Relaxed surfaces of V5O12 (I-4)

Miller indices refer to the conventional cell with roughly a = 10.2 Å, c = 3.6 Å. A slab's termination, or an adsorbate's site, needn't be the most stable one. Unless it was free, the lattice is the bulk crystal's, which may come from another functional.

A (101) slab (48 O and 20 V atoms, net moment 4 μB), relaxed in r2SCAN with the first 26 atoms held:
68
Lattice="7.6012 0 0 0.41 7.5901 0 0 0 27.7373" pbc="T T F"
O 2.808 6.65 11.542
O 7.591 2.402 11.727
V 3.391 3.212 11.818
V 6.469 4.425 11.896
O 5.696 5.847 12.049
V 4.346 0.078 12.282
O 3.275 1.589 12.349
O 0.636 5.253 12.562
O 5.73 0.778 12.771
O 3.094 4.445 12.968
V 2.013 5.948 13.073
O 0.682 0.195 13.234
V 7.515 1.622 13.365
O 6.382 3.635 13.58
O 3.973 6.976 13.767
O 1.355 2.617 13.97
O 4.198 2.644 14.673
O 1.988 5.873 14.887
O 6.771 1.625 15.072
V 2.571 2.436 15.163
V 5.649 3.648 15.241
O 4.876 5.07 15.394
V 3.936 6.891 15.627
O 2.455 0.812 15.694
O 7.417 4.476 15.907
O 4.91 0.001 16.116
O 3.784 4.692 6.667
O 6.33 4.773 7.672
O 5.564 0.046 7.86
V 4.585 4.319 7.959
O 4.365 2.601 8.23
O 0.947 3.25 8.382
O 3.059 0.164 8.587
V 7.798 4.718 8.618
O 1.378 6.043 8.739
V 5.044 1.065 8.942
O 3.876 5.281 9.299
O 6.579 1.848 9.421
V 2.814 6.672 9.599
O 1.221 0.762 10.074
V 0.575 2.221 10.054
O 7.241 4.515 10.184
O 4.626 0.221 10.493
O 2.231 3.262 10.599
O 4.993 3.446 11.226
O 0.402 7.01 16.311
O 2.256 3.599 16.372
V 1.218 5.186 16.352
V 6.739 0.746 16.603
O 5.439 2.747 17.068
O 3.141 6.244 17.097
O 0.365 1.73 17.546
O 6.466 7.507 18.216
O 1.089 5.238 18.274
O 3.248 1.915 18.365
V 4.747 2.872 18.65
V 1.559 1.727 18.828
O 3.986 4.322 18.897
O 6.501 4.006 19.197
V 2.888 5.984 19.19
O 1.558 0.17 19.412
V 0.257 4.726 19.704
O 4.449 6.807 19.817
V 5.992 7.489 19.772
O 1.103 2.96 19.94
O 5.384 1.676 19.969
O 2.117 5.366 20.499
O 7.135 6.263 20.461

A (101) slab (48 O and 20 V atoms, net moment 4 μB), relaxed in r2SCAN with the first 28 atoms held:
68
Lattice="7.6012 0 0 0.41 7.5901 0 0 0 27.2371" pbc="T T F"
V 3.391 3.212 11.115
V 6.469 4.425 11.193
O 5.696 5.847 11.346
V 4.346 0.078 11.579
O 3.275 1.589 11.646
O 0.636 5.253 11.858
O 5.73 0.778 12.068
O 3.094 4.445 12.265
V 2.013 5.948 12.37
O 0.682 0.195 12.531
V 7.515 1.622 12.662
O 6.382 3.635 12.877
O 3.973 6.976 13.064
O 1.355 2.617 13.267
O 4.198 2.644 13.97
O 1.988 5.873 14.184
O 6.771 1.625 14.369
V 2.571 2.436 14.46
V 5.649 3.648 14.538
O 4.876 5.07 14.691
V 3.936 6.891 14.924
O 2.455 0.812 14.991
O 7.417 4.476 15.204
O 4.91 0.001 15.413
O 2.274 3.669 15.61
V 1.194 5.171 15.715
O 7.873 7.009 15.876
V 6.695 0.845 16.007
O 6.395 4.636 6.966
O 6.226 7.483 7.283
O 4.291 2.641 7.608
O 1.05 3.303 7.725
V 0.259 4.773 7.846
O 1.481 6.053 7.934
O 3.212 0.273 7.984
V 5.03 0.886 8.221
V 5.254 3.802 8.295
O 4.081 5.297 8.432
O 6.443 2.186 8.551
V 2.981 6.528 8.802
O 0.997 0.805 9.276
V 0.503 2.297 9.313
O 7.092 4.603 9.369
O 4.95 0.246 9.79
O 2.194 3.29 9.971
O 4.942 3.532 10.291
O 2.987 6.614 10.583
O 7.52 2.545 10.985
O 5.495 2.798 16.26
O 3.142 6.299 16.381
O 0.43 1.871 16.704
O 1.243 5.156 17.515
O 3.024 1.85 17.624
O 6.043 0.503 17.716
V 5.188 3.392 17.925
O 3.989 4.515 17.913
V 1.5 1.587 18.051
O 6.595 4.252 18.284
V 2.878 6.059 18.35
O 1.785 7.529 18.503
O 4.226 6.926 18.995
V 5.173 0.55 19.171
O 4.961 2.332 19.317
V 0.576 4.374 19.292
O 1.019 2.686 19.387
O 2.243 5.217 19.677
O 6.112 0.074 20.337
O 7.508 4.789 20.644
